Relaxed structures: NbSiSb

In NbSiSb, every Sb atom was replaced by P, As or Bi. Each began in the structure of NbSiSb, and the atoms and the lattice relaxed within its symmetry.

NbSiSb (P4/nmm), relaxed in BLYP (VASP):
{"group": "P4/nmm", "origin": 2, "cell": {"a": 3.747, "c": 8.426}, "sites": [["Nb", "2c", 0.25, 0.25, 0.7638], ["Sb", "2c", 0.25, 0.25, 0.38], ["Si", "2a", 0.25, 0.75, 0]]}

NbSiSb (P4/nmm), relaxed in MS1 (VASP):
{"group": "P4/nmm", "origin": 2, "cell": {"a": 3.636, "c": 8.181}, "sites": [["Nb", "2c", 0.25, 0.25, 0.7604], ["Sb", "2c", 0.25, 0.25, 0.384], ["Si", "2a", 0.25, 0.75, 0]]}

NbSiSb (P4/nmm), relaxed in HSE06 (our DFT code):
{"group": "P4/nmm", "origin": 2, "cell": {"a": 3.637, "c": 8.15}, "sites": [["Nb", "2c", 0.25, 0.25, 0.76], ["Sb", "2c", 0.25, 0.25, 0.384], ["Si", "2a", 0.25, 0.75, 0]]}

NbSiSb (P4/nmm), relaxed in optB88-vdW (CP2K):
{"group": "P4/nmm", "origin": 2, "cell": {"a": 3.706, "c": 8.32}, "sites": [["Nb", "2c", 0.25, 0.25, 0.7636], ["Sb", "2c", 0.25, 0.25, 0.3795], ["Si", "2a", 0.25, 0.75, 0]]}

NbSiP (P4/nmm), relaxed in r2SCAN (our DFT code):
{"group": "P4/nmm", "origin": 2, "cell": {"a": 3.429, "c": 7.753}, "sites": [["Nb", "2c", 0.25, 0.25, 0.7359], ["P", "2c", 0.25, 0.25, 0.3913], ["Si", "2a", 0.25, 0.75, 0]]}

NbSiP (P4/nmm), relaxed in BLYP (VASP):
{"group": "P4/nmm", "origin": 2, "cell": {"a": 3.509, "c": 7.902}, "sites": [["Nb", "2c", 0.25, 0.25, 0.7361], ["P", "2c", 0.25, 0.25, 0.389], ["Si", "2a", 0.25, 0.75, 0]]}

NbSiP (P4/nmm), relaxed in r2SCAN+SOC (our DFT code):
{"group": "P4/nmm", "origin": 2, "cell": {"a": 3.428, "c": 7.755}, "sites": [["Nb", "2c", 0.25, 0.25, 0.7359], ["P", "2c", 0.25, 0.25, 0.3915], ["Si", "2a", 0.25, 0.75, 0]]}

NbSiP (P4/nmm), relaxed in MS1 (VASP):
{"group": "P4/nmm", "origin": 2, "cell": {"a": 3.421, "c": 7.742}, "sites": [["Nb", "2c", 0.25, 0.25, 0.7348], ["P", "2c", 0.25, 0.25, 0.3947], ["Si", "2a", 0.25, 0.75, 0]]}

NbSiP (P4/nmm), relaxed in HSE06 (our DFT code):
{"group": "P4/nmm", "origin": 2, "cell": {"a": 3.409, "c": 7.709}, "sites": [["Nb", "2c", 0.25, 0.25, 0.7353], ["P", "2c", 0.25, 0.25, 0.3944], ["Si", "2a", 0.25, 0.75, 0]]}

NbSiP (P4/nmm), relaxed in optB88-vdW (CP2K):
{"group": "P4/nmm", "origin": 2, "cell": {"a": 3.457, "c": 7.794}, "sites": [["Nb", "2c", 0.25, 0.25, 0.7355], ["P", "2c", 0.25, 0.25, 0.3898], ["Si", "2a", 0.25, 0.75, 0]]}

NbSiAs (P4/nmm), relaxed in BLYP (VASP):
{"group": "P4/nmm", "origin": 2, "cell": {"a": 3.588, "c": 8.109}, "sites": [["As", "2c", 0.25, 0.25, 0.3845], ["Nb", "2c", 0.25, 0.25, 0.7478], ["Si", "2a", 0.25, 0.75, 0]]}

NbSiAs (P4/nmm), relaxed in MS1 (VASP):
{"group": "P4/nmm", "origin": 2, "cell": {"a": 3.485, "c": 7.901}, "sites": [["As", "2c", 0.25, 0.25, 0.3897], ["Nb", "2c", 0.25, 0.25, 0.7453], ["Si", "2a", 0.25, 0.75, 0]]}

NbSiAs (P4/nmm), relaxed in optB88-vdW (CP2K):
{"group": "P4/nmm", "origin": 2, "cell": {"a": 3.538, "c": 7.986}, "sites": [["As", "2c", 0.25, 0.25, 0.386], ["Nb", "2c", 0.25, 0.25, 0.7468], ["Si", "2a", 0.25, 0.75, 0]]}

NbSiBi (P4/nmm), relaxed in BLYP (VASP):
{"group": "P4/nmm", "origin": 2, "cell": {"a": 3.818, "c": 8.79}, "sites": [["Bi", "2c", 0.25, 0.25, 0.371], ["Nb", "2c", 0.25, 0.25, 0.7774], ["Si", "2a", 0.25, 0.75, 0]]}

NbSiBi (P4/nmm), relaxed in r2SCAN+SOC (our DFT code):
{"group": "P4/nmm", "origin": 2, "cell": {"a": 3.723, "c": 8.5}, "sites": [["Bi", "2c", 0.25, 0.25, 0.3738], ["Nb", "2c", 0.25, 0.25, 0.7726], ["Si", "2a", 0.25, 0.75, 0]]}

NbSiBi (P4/nmm), relaxed in MS1 (VASP):
{"group": "P4/nmm", "origin": 2, "cell": {"a": 3.716, "c": 8.386}, "sites": [["Bi", "2c", 0.25, 0.25, 0.3767], ["Nb", "2c", 0.25, 0.25, 0.7696], ["Si", "2a", 0.25, 0.75, 0]]}

NbSiBi (P4/nmm), relaxed in HSE06 (our DFT code):
{"group": "P4/nmm", "origin": 2, "cell": {"a": 3.711, "c": 8.358}, "sites": [["Bi", "2c", 0.25, 0.25, 0.376], ["Nb", "2c", 0.25, 0.25, 0.7694], ["Si", "2a", 0.25, 0.75, 0]]}

NbSiBi (P4/nmm), relaxed in optB88-vdW (CP2K):
{"group": "P4/nmm", "origin": 2, "cell": {"a": 3.776, "c": 8.63}, "sites": [["Bi", "2c", 0.25, 0.25, 0.3718], ["Nb", "2c", 0.25, 0.25, 0.7757], ["Si", "2a", 0.25, 0.75, 0]]}

NbSiAs (P4/nmm), held on the lattice of NbSiSb, relaxed in r2SCAN (our DFT code):
{"group": "P4/nmm", "origin": 2, "cell": {"a": 3.654, "c": 8.217}, "sites": [["As", "2c", 0.25, 0.25, 0.3793], ["Nb", "2c", 0.25, 0.25, 0.7493], ["Si", "2a", 0.25, 0.75, 0]]}

NbSiAs (P4/nmm), held on the lattice of NbSiSb, relaxed in PBEsol (our DFT code):
{"group": "P4/nmm", "origin": 2, "cell": {"a": 3.626, "c": 8.162}, "sites": [["As", "2c", 0.25, 0.25, 0.3829], ["Nb", "2c", 0.25, 0.25, 0.7483], ["Si", "2a", 0.25, 0.75, 0]]}

NbSiAs (P4/nmm), held on the lattice of NbSiSb, relaxed in BLYP (VASP):
{"group": "P4/nmm", "origin": 2, "cell": {"a": 3.748, "c": 8.427}, "sites": [["As", "2c", 0.25, 0.25, 0.3752], ["Nb", "2c", 0.25, 0.25, 0.7533], ["Si", "2a", 0.25, 0.75, 0]]}

NbSiAs (P4/nmm), held on the lattice of NbSiSb, relaxed in r2SCAN+SOC (our DFT code):
{"group": "P4/nmm", "origin": 2, "cell": {"a": 3.654, "c": 8.22}, "sites": [["As", "2c", 0.25, 0.25, 0.379], ["Nb", "2c", 0.25, 0.25, 0.7496], ["Si", "2a", 0.25, 0.75, 0]]}

NbSiAs (P4/nmm), held on the lattice of NbSiSb, relaxed in MS1 (VASP):
{"group": "P4/nmm", "origin": 2, "cell": {"a": 3.636, "c": 8.182}, "sites": [["As", "2c", 0.25, 0.25, 0.3847], ["Nb", "2c", 0.25, 0.25, 0.7479], ["Si", "2a", 0.25, 0.75, 0]]}

NbSiAs (P4/nmm), held on the lattice of NbSiSb, relaxed in HSE06 (our DFT code):
{"group": "P4/nmm", "origin": 2, "cell": {"a": 3.637, "c": 8.151}, "sites": [["As", "2c", 0.25, 0.25, 0.3832], ["Nb", "2c", 0.25, 0.25, 0.7474], ["Si", "2a", 0.25, 0.75, 0]]}

NbSiAs (P4/nmm), held on the lattice of NbSiSb, relaxed in optB88-vdW (CP2K):
{"group": "P4/nmm", "origin": 2, "cell": {"a": 3.706, "c": 8.32}, "sites": [["As", "2c", 0.25, 0.25, 0.3787], ["Nb", "2c", 0.25, 0.25, 0.7511], ["Si", "2a", 0.25, 0.75, 0]]}
